Relaxed structures: amorphous SiO2/HfO2 with an oxide layer of 50% Mo and 50% V

Each slab has the added oxide between SiO2 below and HfO2 above. Learned potentials melted, quenched and relaxed it. DFT then relaxed only its middle, for up to 12 steps.

A slab (Hf24Mo4O118Si24V4), relaxed in r2SCAN:
174
Lattice="10.5 0 0 0 10.5 0 0 0 30" pbc="T T F"
O 9.397 2.346 5.025
O 8.346 4.826 5.032
O 0.727 4.237 5.059
Si 9.644 3.925 5.427
O 1.41 1.772 5.495
O 10.32 10.194 5.516
O 6.551 6.678 5.639
O 3.377 3.662 5.703
Si 10.37 1.303 5.811
Si 1.814 3.294 5.905
O 2.364 9.515 6.02
Si 7.235 5.285 6.149
O 4.699 8.564 6.244
O 6.019 4.172 6.294
Si 0.819 9.331 6.471
O 4.219 6.012 6.564
Si 5.361 7.169 6.631
Si 4.443 4.417 6.687
O 0.429 7.787 6.799
O 9.6 4.135 7.014
Si 3.451 9.07 7.148
O 9.992 1.498 7.393
O 1.483 3.366 7.503
O 7.773 5.666 7.658
O 2.749 7.837 7.986
O 0.869 9.965 7.971
Si 0.24 4.218 8.133
Si 1.226 7.245 8.148
O 4.112 3.984 8.211
O 0.948 5.666 8.244
O 5.928 7.349 8.159
O 4.053 10.207 8.151
Si 10.428 0.563 8.646
Si 7.351 6.775 8.715
O 8.217 8.116 9.014
O 6.456 10.016 9.013
O 9.056 0.04 9.246
Si 4.922 9.911 9.515
O 10.236 3.833 9.591
Si 7.859 9.577 9.636
O 0.665 7.663 9.682
O 0.769 1.272 9.805
Si 3.841 4.309 9.808
O 7.524 5.862 10.032
O 2.261 4.294 10.166
O 4.55 8.471 10.166
O 4.466 5.757 10.286
O 4.769 0.515 10.657
O 4.39 3.066 10.68
Si 0.784 4.166 10.803
Si 4.763 7.16 11.101
Si 0.225 7.149 11.18
O 7.76 9.742 11.258
Si 0.978 1.426 11.407
O 0.408 5.568 11.449
Si 4.078 1.693 11.495
Si 7.75 6.504 11.492
O 9.13 7.402 11.506
O 2.536 1.223 11.678
O 6.302 7.257 11.681
O 0.619 2.949 11.843
O 10.489 0.357 12.133
O 1.163 7.843 12.314
O 3.755 7.285 12.353
O 7.923 5.32 12.565
Mo 8.732 10.461 12.694
O 4.665 1.83 12.981
O 7.977 1.372 13.223
O 5.616 4.229 13.336
Si 2.46 7.574 13.271
Si 6.963 4.956 13.806
O 8.617 9.34 13.953
Si 4.77 3.021 14.08
O 2.297 6.22 14.21
O 6.477 6.481 14.325
O 2.645 8.793 14.303
O 3.301 3.615 14.45
O 0.757 0.258 14.944
O 7.725 4.293 15.023
O 5.609 2.533 15.345
O 5.883 9.092 15.513
V 1.502 9.492 15.544
Mo 2.573 5.021 15.588
O 1.051 3.918 15.762
Mo 6.69 7.498 15.79
O 0.256 8.231 15.861
O 8.334 7.702 16.27
Hf 7.256 2.933 16.387
O 4.149 5.03 16.405
O 7.425 0.833 16.47
O 9.276 2.629 16.746
V 6.206 10.276 16.877
O 1.877 5.914 16.993
V 0.388 3.001 17.119
O 5.849 6.718 17.066
O 2.079 9.847 17.108
O 1.516 1.779 17.206
O 4.859 0.612 17.34
V 9.937 8.327 17.422
O 8.779 5.284 17.525
O 9.587 9.929 17.706
O 6.429 3.814 17.938
O 6.554 9.411 18.307
O 0.574 4.046 18.509
Hf 5.031 5.197 18.47
O 0.725 7.862 18.466
Hf 1.707 0.507 18.843
O 3.264 4.314 18.811
O 8.789 7.7 18.782
O 3.648 6.795 19.049
O 10.366 1.746 19.07
Mo 8.585 5.714 19.142
Hf 1.802 5.777 19.099
O 3.388 1.695 19.176
O 6.974 1.339 19.277
O 6.809 6.255 19.341
Hf 4.97 0.401 19.457
Hf 8.882 0.421 19.513
O 3.19 9.745 19.552
O 10.314 6.012 19.785
O 0.33 9.95 20.025
O 8.534 4.106 20.154
O 5.278 4.15 20.322
Hf 3.378 3.163 20.538
Hf 10.259 8.083 20.517
Hf 6.864 2.899 20.557
Hf 0.088 3.129 20.55
Hf 6.908 8.037 20.567
Hf 3.623 8.093 20.594
O 5.376 9.388 20.692
O 8.441 9.415 20.698
O 1.708 4.401 20.78
O 1.722 7.255 20.927
O 1.63 1.827 20.998
O 5.136 1.711 21.059
O 8.756 1.776 21.081
O 8.556 6.898 21.151
O 5.214 6.953 21.159
O 3.419 2.905 22.698
O 6.919 2.907 22.699
O 10.413 2.909 22.7
O 3.418 8.157 22.71
O 6.919 8.159 22.711
O 10.411 8.161 22.712
O 3.42 0.378 22.895
O 6.921 0.379 22.898
O 10.42 0.381 22.898
O 3.421 5.632 22.902
O 6.922 5.632 22.903
O 10.421 5.634 22.906
Hf 1.67 1.494 23.181
Hf 5.172 1.493 23.181
Hf 8.67 1.497 23.184
Hf 1.67 6.746 23.195
Hf 5.172 6.745 23.195
Hf 8.67 6.75 23.198
Hf 3.421 4.156 24.284
Hf 6.922 4.156 24.286
Hf 10.421 4.158 24.287
Hf 3.42 9.412 24.29
Hf 6.92 9.411 24.293
Hf 10.419 9.413 24.294
O 1.671 0.059 24.712
O 5.169 0.059 24.713
O 8.671 0.061 24.715
O 1.669 2.864 24.652
O 5.17 2.863 24.653
O 8.669 2.864 24.659
O 1.674 5.304 24.718
O 5.171 5.303 24.717
O 8.672 5.305 24.719
O 1.667 8.117 24.665
O 5.169 8.116 24.667
O 8.668 8.117 24.673

A slab (Hf24Mo4O118Si24V4), relaxed in r2SCAN:
174
Lattice="10.5 0 0 0 10.5 0 0 0 30" pbc="T T F"
O 9.19 0.723 5.04
O 6.332 1.3 5.019
O 3.861 0.31 5.183
O 1.359 10.039 5.266
O 3.289 8.157 5.446
O 3.444 5.372 5.599
Si 7.74 1.018 5.794
Si 2.856 9.693 5.829
Si 10.483 0.13 5.911
Si 4.929 1.329 5.873
O 4.402 2.863 5.953
Si 3.821 6.833 6.226
O 5.456 6.79 6.243
Si 3.469 4.04 6.549
O 7.414 4.981 6.512
O 1.947 3.514 6.598
O 8.003 7.577 6.609
O 7.447 10.14 6.576
O 9.841 3.925 6.747
O 0.426 1.409 6.781
O 7.867 2.301 6.78
O 9.927 9.384 6.785
Si 6.879 6.454 6.937
Si 0.567 2.962 7.173
Si 8.284 3.799 7.208
Si 8.409 9.022 7.214
O 5.157 0.792 7.407
O 3.045 9.826 7.459
O 3.082 6.84 7.704
O 3.98 4.497 8.054
O 5.314 8.679 8.227
Si 4.472 10.071 8.232
O 6.716 6.516 8.556
O 0.556 2.949 8.791
O 8.104 3.951 8.8
O 8.279 9.181 8.806
Si 3.44 5.789 8.887
Si 5.702 7.515 9.313
O 10.307 0.408 9.437
O 7.91 1.347 9.527
Si 8.775 10.495 9.702
O 2.224 1.352 9.826
O 4.514 6.565 9.816
O 4.339 10.428 9.793
Si 0.68 1.734 9.864
O 2.258 5.398 9.88
Si 7.625 2.907 9.96
O 6.066 2.98 10.34
O 6.322 8.158 10.677
Si 3.311 0.678 10.8
O 8.574 9.961 11.237
O 8.463 3.332 11.279
Si 1.89 6.051 11.329
O 2.087 7.658 11.275
O 0.22 2.102 11.386
O 0.296 5.694 11.427
O 4.048 1.841 11.611
O 8.793 7.008 11.716
Si 5.328 2.8 11.793
Mo 7.77 8.383 11.778
O 2.59 10.161 11.791
Si 9.552 2.725 12.315
O 4.976 4.256 12.32
Si 1.973 8.812 12.432
O 2.676 5.391 12.563
O 6.3 2.006 12.82
V 9.935 5.66 12.97
O 0.479 8.911 13.05
O 10.092 3.94 13.248
O 8.82 1.738 13.371
O 7.243 8.529 13.366
V 4.165 5.251 13.613
O 5.04 6.549 13.551
O 2.741 8.399 13.803
O 8.385 5.981 13.939
Si 7.338 1.898 14.04
O 0.505 6.324 13.963
O 7.027 0.521 14.857
O 4.819 4.152 14.916
Hf 1.117 8.227 14.936
O 7.227 3.126 15.077
O 9.406 8.041 15.087
O 2.973 5.896 15.237
V 8.141 7.032 15.307
O 4.792 9.79 15.512
O 0.615 10.068 15.725
Si 6.165 4.135 15.809
O 6.815 8.155 15.913
O 6.816 5.628 15.954
V 6.452 9.844 16.013
O 2.694 8.421 16.503
O 0.935 6.762 16.576
O 8.387 10.041 16.812
O 9.849 1.95 16.877
Mo 9.991 0.258 16.955
Mo 2.938 6.016 17.004
O 8.774 6.558 16.963
Mo 3.826 9.585 17.213
O 4.619 6.539 17.292
O 5.9 3.813 17.369
O 3.01 0.526 17.456
O 2.786 4.335 17.453
Si 10.275 6.316 17.619
O 5.837 10.128 17.626
O 10.391 4.754 17.893
Hf 6.697 6.215 18.01
O 0.038 10.189 18.594
O 10.321 7.306 18.919
O 7.344 7.853 18.923
O 4.1 8.766 18.856
O 2.367 6.287 18.992
O 7.772 4.94 19.077
O 7.683 2.423 19.22
O 0.704 2.555 19.258
Hf 9.419 3.681 19.349
Hf 5.979 3.673 19.413
O 4.008 2.988 19.457
Hf 2.141 4.092 19.601
O 5.345 5.623 19.602
O 7.652 10.203 19.597
Hf 9.199 8.965 19.667
Hf 5.926 9.194 19.697
O 0.217 4.872 20.406
O 2.438 0.318 20.538
O 5.596 0.376 20.708
Hf 0.726 1.259 20.831
Hf 0.798 6.716 20.812
Hf 3.929 6.749 20.762
Hf 7.713 1.283 20.87
Hf 3.939 1.52 20.878
O 9.558 0.107 20.972
O 9.327 2.679 21.214
O 2.651 5.29 21.18
O 2.374 7.949 21.243
O 5.555 8.019 21.214
O 2.25 2.755 21.315
O 5.993 2.812 21.257
O 9.656 7.93 21.262
O 0.632 1.542 22.931
O 4.128 1.543 22.933
O 7.631 1.542 22.932
O 0.632 6.793 22.936
O 4.129 6.792 22.937
O 7.628 6.794 22.936
O 0.629 4.064 23.124
O 4.13 4.065 23.129
O 7.63 4.065 23.127
O 0.629 9.314 23.127
O 4.133 9.317 23.126
O 7.629 9.314 23.13
Hf 2.379 2.946 23.417
Hf 5.879 2.947 23.417
Hf 9.38 2.946 23.417
Hf 2.381 8.197 23.42
Hf 5.878 8.195 23.423
Hf 9.38 8.196 23.421
Hf 0.63 0.281 24.513
Hf 4.131 0.281 24.514
Hf 7.63 0.28 24.515
Hf 0.63 5.53 24.515
Hf 4.129 5.53 24.518
Hf 7.63 5.53 24.516
O 2.378 1.57 24.889
O 5.881 1.565 24.884
O 9.38 1.566 24.886
O 2.377 4.379 24.944
O 5.881 4.375 24.946
O 9.38 4.377 24.944
O 2.379 6.821 24.892
O 5.877 6.816 24.892
O 9.38 6.817 24.89
O 2.381 9.631 24.942
O 9.38 9.627 24.947
O 5.879 9.624 24.951

A slab (Hf24Mo4O118Si24V4), relaxed in r2SCAN:
174
Lattice="10.5 0 0 0 10.5 0 0 0 30" pbc="T T F"
O 3.067 4.83 5.066
O 4.667 7.1 5.134
O 5.625 4.54 5.186
O 2.52 8.545 5.261
O 5.421 1.825 5.446
O 1.335 2.779 5.475
O 0.708 10.421 5.518
Si 4.436 5.567 5.58
O 0.04 7.7 5.595
O 4.965 9.688 5.578
O 9.241 5.176 5.706
O 7.597 3.036 5.945
Si 4.02 8.399 5.87
O 3.071 0.876 5.967
Si 1.106 8.886 5.978
Si 1.522 1.25 6.081
Si 5.995 3.208 6.05
Si 2.011 4.146 6.108
Si 4.64 0.647 6.212
Si 10.241 6.297 6.373
O 1.077 5.396 6.561
Si 8.636 4.002 6.675
O 4.352 5.691 7.2
O 9.753 3.099 7.416
O 2.792 3.655 7.461
O 3.855 8.33 7.5
O 1.115 1.322 7.626
O 5.402 3.393 7.575
O 1.316 8.785 7.605
O 5.012 0.699 7.796
O 7.817 4.798 7.832
O 9.558 6.74 7.793
Si 4.153 4.334 8.059
Si 10.461 2.067 8.434
Si 2.661 8.774 8.522
Si 8.626 5.834 8.761
O 9.604 0.728 8.929
O 2.97 10.233 9.136
Si 4.252 0.711 9.254
O 4.238 4.567 9.627
O 7.611 6.776 9.561
O 9.74 5.128 9.685
O 2.519 7.772 9.786
O 3.627 2.093 9.901
O 0.071 2.731 9.908
O 8.993 8.973 10.168
O 5.348 0.063 10.261
O 1.857 4.293 10.325
Si 9.454 0.013 10.368
Si 3.307 3.579 10.521
Si 0.262 4.22 10.527
Si 8.028 7.809 10.737
O 8.257 0.764 11.181
O 6.672 8.452 11.308
O 0.252 0.055 11.36
Si 2.814 7.834 11.387
Si 5.477 9.514 11.5
O 4.096 8.755 11.697
O 6.343 2.74 11.848
O 8.837 6.927 11.816
O 3.068 6.343 11.915
O 3.632 3.754 12.086
O 10.375 4.646 12.052
O 1.566 8.452 12.188
Mo 7.092 1.354 12.473
Si 9.264 5.646 12.722
Si 0.752 9.753 12.693
Si 3.817 5.22 12.78
O 5.398 5.563 12.828
O 5.882 10.444 12.778
O 7.944 4.74 12.961
O 9.94 9.174 13.492
O 1.642 0.162 13.706
Si 6.546 4.88 13.737
O 7.902 1.714 13.91
O 9.809 6.361 14.08
O 3.17 5.173 14.27
O 5.909 3.528 14.364
O 5.068 7.867 14.62
O 1.969 2.637 14.797
V 9.606 7.989 14.771
O 6.86 5.885 14.991
O 4.832 1.294 15.276
O 9.62 3.837 15.296
O 7.967 8.296 15.444
Mo 1.765 0.886 15.517
V 2.703 4.057 15.547
Mo 6.275 7.491 15.725
O 0.197 0.51 15.938
V 5.563 2.715 15.922
O 0.199 8.125 15.887
O 3.1 10.066 16.02
O 4.242 3.705 16.428
O 7.162 3.421 16.575
O 1.734 4.787 16.55
O 5.678 9.435 16.659
Mo 8.896 4.01 16.804
V 4.582 0.108 16.854
O 2.27 1.643 17.153
O 5.599 6.827 17.202
O 9.08 5.723 17.274
O 5.656 1.545 17.4
O 9.777 2.87 17.91
O 4.04 0.065 18.711
O 7.474 7.927 19.012
O 0.494 8.01 19.019
O 7.497 0.217 19.148
O 3.89 5.453 19.142
O 3.869 7.933 19.079
O 0.426 0.495 19.151
Hf 2.33 1.423 19.184
O 4.019 2.584 19.245
O 7.41 2.713 19.183
O 0.494 5.511 19.16
O 7.364 5.453 19.179
Hf 9.182 6.745 19.285
Hf 9.089 1.487 19.39
Hf 5.679 6.745 19.357
Hf 5.783 1.58 19.503
Hf 2.179 6.8 19.489
O 1.882 3.002 20.335
Hf 0.437 9.402 20.542
Hf 3.931 4.115 20.592
Hf 7.422 4.136 20.641
Hf 3.964 9.306 20.578
Hf 7.479 9.292 20.574
O 9.332 2.99 20.724
Hf 0.399 4.272 20.684
O 5.707 8.204 20.811
O 9.239 8.235 20.782
O 2.367 0.254 20.908
O 2.17 8.226 20.93
O 5.609 0.222 21.028
O 5.703 3.016 20.973
O 9.16 5.561 21.041
O 9.202 0.247 21.078
O 2.202 5.493 21.116
O 5.637 5.506 21.063
O 0.446 4.363 22.735
O 3.943 4.361 22.736
O 7.442 4.362 22.735
O 0.444 9.613 22.733
O 3.943 9.611 22.734
O 7.444 9.612 22.732
O 0.446 1.64 22.928
O 3.945 1.639 22.929
O 7.444 1.638 22.927
O 0.445 6.889 22.929
O 3.944 6.887 22.931
O 7.445 6.888 22.927
Hf 2.194 0.526 23.218
Hf 5.694 0.525 23.217
Hf 9.195 0.526 23.216
Hf 2.194 5.775 23.22
Hf 5.694 5.775 23.22
Hf 9.195 5.775 23.219
Hf 0.445 3.111 24.318
Hf 3.945 3.11 24.319
Hf 7.445 3.11 24.318
Hf 0.445 8.362 24.318
Hf 3.946 8.361 24.319
Hf 7.445 8.361 24.316
O 2.196 1.964 24.742
O 5.695 1.965 24.742
O 9.194 1.964 24.741
O 2.192 4.406 24.695
O 5.694 4.407 24.694
O 9.194 4.404 24.691
O 2.195 7.214 24.744
O 5.696 7.216 24.742
O 9.195 7.214 24.743
O 2.192 9.656 24.692
O 5.695 9.656 24.691
O 9.193 9.655 24.689

A slab (Hf24Mo4O118Si24V4), relaxed in r2SCAN:
174
Lattice="10.5 0 0 0 10.5 0 0 0 30" pbc="T T F"
O 4.816 9.271 5.039
O 5.303 1.534 5.165
O 7.318 10.379 5.25
O 2.946 6.941 5.262
O 1.127 8.597 5.353
O 5.71 4.229 5.466
Si 5.718 0.02 5.612
O 1.994 0.681 5.682
O 5.503 6.865 5.747
O 0.053 6.23 5.829
Si 4.252 7.87 5.755
Si 1.434 7.113 5.948
Si 5.011 2.874 6.047
O 3.381 3.003 6.013
O 7.854 5.862 5.965
O 9.991 10.393 5.956
O 0.699 2.908 6.122
O 8.59 2.023 6.24
Si 1.025 9.971 6.181
Si 8.499 0.38 6.262
Si 6.28 5.552 6.253
Si 2.096 2.129 6.438
Si 9.253 5.872 6.797
Si 9.8 2.844 6.97
O 5.594 0.103 7.236
O 3.852 8.416 7.221
O 9.397 4.352 7.336
O 5.571 2.79 7.592
O 1.685 7.072 7.567
O 1.512 9.627 7.711
O 8.112 10.235 7.705
O 6.005 5.307 7.854
O 2.183 1.842 8.043
O 9.069 6.907 8.06
Si 2.499 8.381 8.103
O 10.091 1.973 8.306
Si 6.66 10.375 8.418
Si 5.738 3.947 8.73
Si 1.028 2.179 9.126
O 5.841 9.224 9.31
O 6.949 1.058 9.531
O 1.086 3.747 9.507
O 4.279 4.08 9.478
O 3.135 8.269 9.569
Si 9.257 6.875 9.664
O 6.837 3.816 9.894
O 0.166 6.188 10.101
Si 4.424 9.128 10.133
O 7.959 6.109 10.187
O 3.738 0.088 10.318
O 9.137 8.372 10.282
O 1.351 1.285 10.444
Si 0.94 4.868 10.661
Si 4.07 4.78 10.937
Si 6.973 5.105 10.922
O 5.45 5.74 11.036
Si 7.343 1.262 11.106
O 2.501 5.263 11.07
Si 2.544 0.578 11.308
O 8.571 2.27 11.504
O 4.706 8.462 11.57
O 7.83 10.297 11.61
Si 8.529 8.863 11.706
O 10.434 4.225 11.782
O 5.982 1.663 11.897
O 4.378 3.787 12.153
O 7.741 4.588 12.242
O 1.873 9.878 12.2
O 7.463 7.788 12.309
O 3.299 1.514 12.377
Si 9.042 3.588 12.372
Si 4.694 2.296 12.635
O 9.777 8.877 12.746
V 5.788 7.991 12.868
O 0.001 0.87 13.4
V 0.539 9.902 13.384
O 5.291 6.725 13.647
O 9.31 3.349 13.954
O 5.785 9.35 13.994
O 4.997 2.342 14.219
O 0.766 9.346 15.083
O 7.265 4.467 15.297
O 3.714 4.437 15.545
Mo 8.525 3.431 15.696
Mo 4.122 2.839 15.801
O 2.611 1.976 15.903
O 0.274 6.626 15.862
Mo 5.7 9.468 15.858
O 7.645 1.906 16.036
O 4.965 0.582 16.212
O 10.342 2.005 16.228
O 4.944 8.072 16.436
O 7.323 9.761 16.44
Mo 0.404 8.178 16.492
V 1.074 2.074 17.305
O 5.229 2.904 17.318
O 9.001 4.095 17.286
O 1.748 3.668 17.538
O 9.468 8.476 17.53
Hf 6.553 1.235 17.571
O 1.752 8.219 17.617
O 1.698 0.594 17.947
O 5.657 9.995 18.328
O 7.837 0.463 18.998
O 0.065 2.463 18.995
O 7.037 2.714 19.059
O 0.127 5.163 19.346
O 7.145 5.238 19.305
O 3.659 5.318 19.277
O 3.871 8.192 19.312
Hf 8.787 9.237 19.347
Hf 2.109 9.483 19.32
O 3.637 2.852 19.379
Hf 8.899 3.994 19.418
Hf 1.946 4.011 19.496
O 6.943 8.272 19.481
O 0.12 10.029 19.532
O 3.755 0.067 19.625
Hf 5.359 3.953 19.566
V 5.289 9.169 19.783
O 1.713 7.731 20.497
O 9.071 7.656 20.595
Hf 0.109 1.218 20.73
Hf 3.605 6.655 20.745
Hf 7.257 1.39 20.8
Hf 7.129 6.621 20.772
Hf 3.53 1.53 20.884
O 8.922 2.543 20.913
Hf 0.172 6.465 20.864
O 5.459 2.448 21.015
O 1.724 2.548 20.965
O 5.351 7.695 21.134
O 1.879 0.025 21.248
O 5.394 5.184 21.228
O 8.872 5.2 21.244
O 5.7 10.303 21.151
O 1.942 5.269 21.276
O 8.812 10.44 21.26
O 0.159 1.097 22.909
O 3.658 1.102 22.903
O 7.154 1.099 22.904
O 0.156 6.348 22.913
O 7.156 6.348 22.914
O 3.66 6.352 22.911
O 0.159 3.821 23.104
O 3.653 3.825 23.105
O 7.154 3.824 23.105
O 0.156 9.072 23.1
O 3.654 9.076 23.108
O 7.157 9.071 23.104
Hf 1.906 4.936 23.398
Hf 5.405 4.938 23.398
Hf 8.908 4.938 23.396
Hf 1.905 10.188 23.39
Hf 5.407 10.186 23.391
Hf 8.905 10.187 23.39
Hf 3.655 2.349 24.49
Hf 0.156 2.352 24.491
Hf 7.154 2.351 24.488
Hf 0.156 7.604 24.492
Hf 3.655 7.602 24.495
Hf 7.157 7.6 24.495
O 1.913 1.056 24.863
O 5.407 1.056 24.863
O 8.899 1.059 24.86
O 1.904 3.496 24.923
O 5.402 3.496 24.919
O 8.907 3.498 24.916
O 1.912 6.308 24.867
O 5.406 6.305 24.873
O 8.908 6.308 24.869
O 1.901 8.749 24.917
O 5.407 8.746 24.916
O 8.907 8.749 24.916

A slab (Hf24Mo4O118Si24V4), relaxed in r2SCAN:
174
Lattice="10.5 0 0 0 10.5 0 0 0 30" pbc="T T F"
O 3.835 1.949 5.054
O 5.42 7.312 5.053
O 4.566 9.791 5.136
O 7.179 9.641 5.214
O 4.214 4.76 5.301
O 2.009 0.063 5.488
O 0.617 8.298 5.545
O 9.753 10.49 5.546
O 2.869 7.014 5.592
Si 5.799 8.831 5.619
Si 3.579 0.453 5.697
O 0.619 5.64 5.68
Si 4.319 6.324 5.796
O 7.817 1.751 5.903
Si 3.627 3.347 5.9
Si 8.202 0.136 6.026
Si 0.658 9.84 6.042
O 2.006 3.444 6.078
Si 1.352 7.005 6.14
O 9.778 3.491 6.188
Si 0.667 4.243 6.51
Si 8.435 2.931 6.888
O 5.976 8.555 7.212
O 3.978 0.544 7.275
O 4.425 3.103 7.296
O 7.401 4.099 7.411
O 4.625 6.351 7.399
O 8.092 10.269 7.621
O 0.725 9.852 7.651
O 1.272 7.04 7.774
Si 4.677 1.736 8.134
O 0.771 4.534 8.109
Si 5.634 7.336 8.225
O 0.773 1.955 8.293
O 8.822 2.155 8.255
O 6.238 1.427 8.458
Si 7.788 0.97 8.669
O 6.863 6.361 8.675
Si 7.445 4.868 8.823
Si 0.752 0.435 8.86
Si 0.795 3.329 9.222
Si 1.67 7.446 9.271
O 2.849 8.562 9.377
O 4.162 1.754 9.631
O 8.806 5.359 9.598
O 5.27 8.046 9.63
O 9.92 10.394 9.587
O 6.613 3.963 9.876
O 1.876 0.539 10.026
O 2.18 3.252 10.046
O 2.14 6.083 9.992
O 8.408 8.027 9.956
O 0.467 8.076 10.133
O 7.676 0.582 10.302
Si 2.808 1.816 10.448
O 10.19 3.225 10.406
Si 9.671 8.977 10.366
Si 4.018 8.551 10.528
Si 8.337 6.55 10.638
O 4.509 5.193 10.684
Si 5.977 4.754 11.142
Si 3.178 5.934 11.226
O 6.958 6.052 11.397
O 4.271 9.887 11.403
O 3.633 7.438 11.64
Si 8.3 0.319 11.806
O 9.307 9.532 11.833
O 9.418 6.672 11.877
O 3.119 1.718 12.01
Si 9.955 2.956 11.998
O 9.147 1.602 12.235
O 5.84 3.762 12.416
O 2.525 5.189 12.444
O 8.905 4.112 12.549
O 0.762 3.034 12.901
Mo 3.921 0.365 13.049
O 7.279 10.455 13.036
V 9.274 5.633 13.277
O 5.095 1.472 13.772
O 2.609 0.058 14.041
Hf 1.877 4.271 14.009
O 4.981 9.412 14.04
O 0.186 5.522 14.101
Mo 5.457 3.583 14.24
O 3.658 3.424 14.319
O 8.127 6.065 14.416
V 6.513 9.881 14.54
O 5.653 5.288 14.562
O 7.08 2.935 14.78
O 2.554 5.961 15.17
O 7.079 8.419 15.156
O 1.091 3.299 15.824
O 6.604 0.469 15.916
Hf 6.889 6.477 15.914
O 5.144 3.165 16.379
V 3.228 6.346 16.64
Hf 6.936 2.298 16.686
O 5.011 6.362 16.734
O 9.031 2.29 16.918
O 7.164 4.675 16.965
Mo 10.493 3.286 17.182
O 9.833 4.891 17.415
O 2.699 7.798 17.354
O 7.952 7.118 17.539
O 3.092 4.985 17.639
O 9.292 9.457 17.841
Hf 5.069 4.462 17.987
O 3.067 1.481 18.501
O 0.743 2.777 18.709
O 6.447 2.857 18.717
Hf 8.162 5.274 18.732
Mo 8.259 8.573 18.826
O 6.701 9.483 18.934
O 6.248 5.856 19.054
O 1.055 6.522 19.112
O 1.439 9.913 19.345
Hf 2.337 8.001 19.36
O 3.892 9.546 19.724
V 2.921 0.626 19.815
O 8.864 6.829 19.771
O 4.479 4.174 19.936
O 9.396 4.364 20.129
O 3.701 6.948 20.28
O 8.911 9.096 20.455
O 9.563 1.267 20.67
Hf 5.745 2.781 20.685
Hf 0.159 2.885 20.715
Hf 0.12 6.169 20.726
Hf 5.642 9.865 20.712
O 4.301 1.224 20.789
Hf 5.348 6.146 20.807
Hf 0.074 10.099 20.81
O 1.614 1.193 21.149
O 6.742 0.993 21.218
O 1.135 8.05 21.212
O 6.307 7.993 21.207
O 6.675 4.493 21.306
O 1.266 4.555 21.286
O 0.204 2.796 22.889
O 5.45 2.812 22.887
O 0.208 6.299 22.89
O 5.453 6.302 22.888
O 0.201 9.805 22.883
O 5.452 9.799 22.88
O 2.729 2.806 23.087
O 7.978 2.805 23.082
O 2.731 6.303 23.083
O 7.983 6.3 23.077
O 2.728 9.804 23.075
O 7.975 9.801 23.087
Hf 1.613 1.053 23.369
Hf 6.866 1.054 23.369
Hf 1.616 4.554 23.375
Hf 6.862 4.554 23.372
Hf 6.865 8.049 23.369
Hf 1.616 8.054 23.367
Hf 4.199 2.805 24.473
Hf 9.45 2.801 24.471
Hf 4.201 6.304 24.473
Hf 9.449 6.299 24.47
Hf 4.199 9.803 24.463
Hf 9.452 9.8 24.468
O 0.243 1.049 24.843
O 5.492 1.055 24.836
O 0.242 4.549 24.844
O 5.493 4.556 24.847
O 0.243 8.056 24.837
O 5.493 8.054 24.84
O 3.052 1.052 24.894
O 8.303 1.054 24.896
O 3.052 4.557 24.904
O 8.301 4.554 24.899
O 8.303 8.046 24.896
O 3.052 8.057 24.894
